Relaxed surfaces of NbVO5 (P4/n)

Miller indices refer to the conventional cell with roughly a = 6.7 Å, c = 4.0 Å. A slab's termination, or an adsorbate's site, needn't be the most stable one. Unless it was free, the lattice is the bulk crystal's, which may come from another functional.

A (001) slab (6 Nb, 30 O and 6 V atoms), relaxed in r2SCAN+rVV10:
42
Lattice="6.6343 0 0 0 6.6343 0 0 0 28.9372" pbc="T T F"
O 4.976 4.976 7.237
Nb 4.976 4.976 8.924
O 5.245 0.315 9.278
O 4.706 3.002 9.278
O 0.315 4.706 9.278
O 3.002 5.245 9.278
V 4.976 1.659 10.259
V 1.659 4.976 10.259
O 3.552 1.389 11.198
O 6.4 1.928 11.198
O 1.928 3.552 11.198
O 1.389 6.4 11.198
O 4.976 4.976 11.406
Nb 1.659 1.659 11.701
Nb 4.976 4.976 13.154
O 1.659 1.659 13.447
O 5.263 0.294 13.487
O 4.688 3.023 13.487
O 0.294 4.688 13.487
O 3.023 5.263 13.487
V 4.976 1.659 14.469
V 1.659 4.976 14.469
O 3.611 1.371 15.45
O 6.341 1.946 15.45
O 1.946 3.611 15.45
O 4.976 4.976 15.49
O 1.371 6.341 15.45
Nb 1.659 1.659 15.784
Nb 4.976 4.976 17.236
O 1.659 1.659 17.531
O 5.245 0.234 17.739
O 4.706 3.083 17.739
O 0.234 4.706 17.739
O 3.083 5.245 17.739
V 4.976 1.659 18.679
V 1.659 4.976 18.679
O 3.632 1.389 19.659
O 6.319 1.928 19.659
O 1.928 3.632 19.659
O 1.389 6.319 19.659
Nb 1.659 1.659 20.013
O 1.659 1.659 21.7

A (100) slab (4 Nb, 20 O and 4 V atoms), relaxed in r2SCAN+rVV10:
28
Lattice="4.06 0 0 0 6.6343 0 0 0 27.4751" pbc="T T F"
O 1.05 1.765 7.263
O 2.95 0.107 8.227
V 2.047 1.62 8.47
O 2.957 3.139 8.579
O 0.981 4.976 8.809
Nb 3.264 5.001 8.96
O 1.12 1.434 9.988
O 3.092 5.262 10.817
O 1.092 3.619 11.779
Nb 0.836 1.644 11.87
O 3.121 1.655 11.942
V 2.046 4.965 12.188
O 1.102 6.365 12.378
O 2.933 4.654 13.564
O 1.127 1.981 13.911
O 2.958 0.27 15.097
V 2.014 1.669 15.287
O 0.939 4.979 15.533
Nb 3.224 4.99 15.605
O 2.968 3.015 15.696
O 0.968 1.372 16.658
O 2.94 5.2 17.487
Nb 0.796 1.633 18.515
O 3.079 1.658 18.666
O 1.103 3.495 18.896
V 2.013 5.014 19.006
O 1.11 6.527 19.248
O 3.01 4.869 20.212

A (001) slab (10 Nb, 50 O and 10 V atoms), relaxed in r2SCAN+rVV10 with the first 26 atoms held:
70
Lattice="6.6343 0 0 0 6.6343 0 0 0 37.0573" pbc="T T F"
O 3.604 1.332 15.427
O 6.348 1.985 15.427
O 1.985 3.604 15.427
O 1.332 6.348 15.427
O 4.976 4.976 15.51
Nb 1.659 1.659 15.717
Nb 4.976 4.976 17.28
O 1.659 1.659 17.487
O 5.302 0.287 17.57
O 4.649 3.03 17.57
O 0.287 4.649 17.57
O 3.03 5.302 17.57
V 4.976 1.659 18.529
V 1.659 4.976 18.529
O 3.604 1.332 19.487
O 6.348 1.985 19.487
O 1.985 3.604 19.487
O 1.332 6.348 19.487
O 4.976 4.976 19.57
Nb 1.659 1.659 19.778
Nb 4.976 4.976 21.34
O 1.659 1.659 21.547
O 5.302 0.287 21.63
O 4.649 3.03 21.63
O 0.287 4.649 21.63
O 3.03 5.302 21.63
O 4.976 4.976 7.256
Nb 4.976 4.976 8.943
O 5.252 0.316 9.287
O 4.699 3.001 9.287
O 0.316 4.699 9.287
O 3.001 5.252 9.287
V 4.976 1.659 10.266
V 1.659 4.976 10.266
O 3.549 1.381 11.199
O 6.403 1.937 11.199
O 1.937 3.549 11.199
O 1.381 6.403 11.199
O 4.976 4.976 11.433
Nb 1.659 1.659 11.696
Nb 4.976 4.976 13.185
O 1.659 1.659 13.446
O 5.29 0.298 13.486
O 4.661 3.019 13.486
O 0.298 4.661 13.486
O 3.019 5.29 13.486
V 4.976 1.659 14.464
V 1.659 4.976 14.464
V 4.976 1.659 22.593
V 1.659 4.976 22.593
O 3.615 1.344 23.571
O 6.336 1.973 23.571
O 1.973 3.615 23.571
O 4.976 4.976 23.612
O 1.344 6.336 23.571
Nb 1.659 1.659 23.872
Nb 4.976 4.976 25.361
O 1.659 1.659 25.624
O 5.254 0.232 25.858
O 4.698 3.085 25.858
O 0.232 4.698 25.858
O 3.085 5.254 25.858
V 4.976 1.659 26.791
V 1.659 4.976 26.791
O 3.634 1.382 27.77
O 6.318 1.935 27.77
O 1.935 3.634 27.77
O 1.382 6.318 27.77
Nb 1.659 1.659 28.114
O 1.659 1.659 29.801
